Relaxed structures: MnRhCoGa

Superlattices of MnRhCoGa and MnRhCoAl were built with (001) interfaces. Each has n planes of Ga and then n of Al, and n was varied. Each stands free: its atoms and lattice relaxed, so the two kinds of layer share one in-plane lattice. The two pure crystals are given unstrained, in the same structure.

MnRhCoGa (F-43m), spin-polarized, relaxed in SOGGA (VASP):
{"group": "F-43m", "cell": {"a": 5.806}, "sites": [["Co", "4c", 0.25, 0.25, 0.25], ["Ga", "4b", 0, 0, 0.5], ["Mn", "4a", 0, 0, 0], ["Rh", "4d", 0.25, 0.25, 0.75]]}

MnRhCoGa (F-43m), spin-polarized, relaxed in LDA (our DFT code):
{"group": "F-43m", "cell": {"a": 5.762}, "sites": [["Co", "4c", 0.25, 0.25, 0.25], ["Ga", "4b", 0, 0, 0.5], ["Mn", "4a", 0, 0, 0], ["Rh", "4d", 0.25, 0.25, 0.75]]}

MnRhCoGa (F-43m), spin-polarized, relaxed in r2SCAN (our DFT code):
{"group": "F-43m", "cell": {"a": 5.887}, "sites": [["Co", "4c", 0.25, 0.25, 0.25], ["Ga", "4b", 0, 0, 0.5], ["Mn", "4a", 0, 0, 0], ["Rh", "4d", 0.25, 0.25, 0.75]]}

Mn2Rh2Co2AlGa (P-4m2), 1 + 1 superlattice, spin-polarized, relaxed in SOGGA (VASP):
{"group": "P-4m2", "cell": {"a": 4.101, "c": 5.804}, "sites": [["Al", "1b", 0.5, 0.5, 0], ["Co", "2g", 0, 0.5, 0.7503], ["Ga", "1d", 0, 0, 0.5], ["Mn", "1a", 0, 0, 0], ["Mn", "1c", 0.5, 0.5, 0.5], ["Rh", "2g", 0, 0.5, 0.2478]]}

Mn2Rh2Co2AlGa (P-4m2), 1 + 1 superlattice, spin-polarized, relaxed in LDA (our DFT code):
{"group": "P-4m2", "cell": {"a": 4.07, "c": 5.759}, "sites": [["Al", "1b", 0.5, 0.5, 0], ["Co", "2g", 0, 0.5, 0.7503], ["Ga", "1d", 0, 0, 0.5], ["Mn", "1a", 0, 0, 0], ["Mn", "1c", 0.5, 0.5, 0.5], ["Rh", "2g", 0, 0.5, 0.2477]]}

Mn2Rh2Co2AlGa (P-4m2), 1 + 1 superlattice, spin-polarized, relaxed in r2SCAN (our DFT code):
{"group": "P-4m2", "cell": {"a": 4.155, "c": 5.883}, "sites": [["Al", "1b", 0.5, 0.5, 0], ["Co", "2g", 0, 0.5, 0.7504], ["Ga", "1d", 0, 0, 0.5], ["Mn", "1a", 0, 0, 0], ["Mn", "1c", 0.5, 0.5, 0.5], ["Rh", "2g", 0, 0.5, 0.2473]]}

Mn2Rh2Co2AlGa (P-4m2), 2 + 2 superlattice, spin-polarized, relaxed in PBEsol (VASP):
{"group": "P-4m2", "cell": {"a": 4.112, "c": 11.638}, "sites": [["Al", "2g", 0, 0.5, 0.6245], ["Co", "1b", 0.5, 0.5, 0], ["Co", "1c", 0.5, 0.5, 0.5], ["Co", "2e", 0, 0, 0.2506], ["Ga", "2g", 0, 0.5, 0.1254], ["Mn", "2g", 0, 0.5, 0.3751], ["Mn", "2g", 0, 0.5, 0.8749], ["Rh", "1a", 0, 0, 0], ["Rh", "1d", 0, 0, 0.5], ["Rh", "2f", 0.5, 0.5, 0.2514]]}

Mn2Rh2Co2AlGa (P-4m2), 2 + 2 superlattice, spin-polarized, relaxed in LDA (our DFT code):
{"group": "P-4m2", "cell": {"a": 4.07, "c": 11.519}, "sites": [["Al", "2g", 0, 0.5, 0.6246], ["Co", "1b", 0.5, 0.5, 0], ["Co", "1c", 0.5, 0.5, 0.5], ["Co", "2e", 0, 0, 0.2505], ["Ga", "2g", 0, 0.5, 0.1254], ["Mn", "2g", 0, 0.5, 0.375], ["Mn", "2g", 0, 0.5, 0.875], ["Rh", "1a", 0, 0, 0], ["Rh", "1d", 0, 0, 0.5], ["Rh", "2f", 0.5, 0.5, 0.2513]]}

Mn2Rh2Co2AlGa (P-4m2), 2 + 2 superlattice, spin-polarized, relaxed in r2SCAN (our DFT code):
{"group": "P-4m2", "cell": {"a": 4.155, "c": 11.758}, "sites": [["Al", "2g", 0, 0.5, 0.6241], ["Co", "1b", 0.5, 0.5, 0], ["Co", "1c", 0.5, 0.5, 0.5], ["Co", "2e", 0, 0, 0.2507], ["Ga", "2g", 0, 0.5, 0.1259], ["Mn", "2g", 0, 0.5, 0.3754], ["Mn", "2g", 0, 0.5, 0.8746], ["Rh", "1a", 0, 0, 0], ["Rh", "1d", 0, 0, 0.5], ["Rh", "2f", 0.5, 0.5, 0.2516]]}

MnRhCoAl (F-43m), spin-polarized, relaxed in LDA (our DFT code):
{"group": "F-43m", "cell": {"a": 5.753}, "sites": [["Al", "4b", 0, 0, 0.5], ["Co", "4c", 0.25, 0.25, 0.25], ["Mn", "4a", 0, 0, 0], ["Rh", "4d", 0.25, 0.25, 0.75]]}
